Relaxed structures from a DFT study of a free-standing 0.61 nm diameter [2-1-10] nanowire of Co (P63/mmc); 7 atoms per repeat

They can include metastable forms, forms that only their symmetry keeps from distorting, and reference structures, such as a clean host or a free molecule. Many lattices were held, and may come from another functional.

A wire (7 Co atoms, net moment 12.8 μB), relaxed in PBEsol:
7
Lattice="2.454 0 0 0 15.7 0 0 -7.85 13.5966" pbc="T F F"
Co 0 3.007 4.897
Co 1.227 5.068 4.916
Co 0 1.721 6.798
Co 1.227 3.766 6.798
Co 0 5.839 6.798
Co 0 3.007 8.699
Co 1.227 5.068 8.68
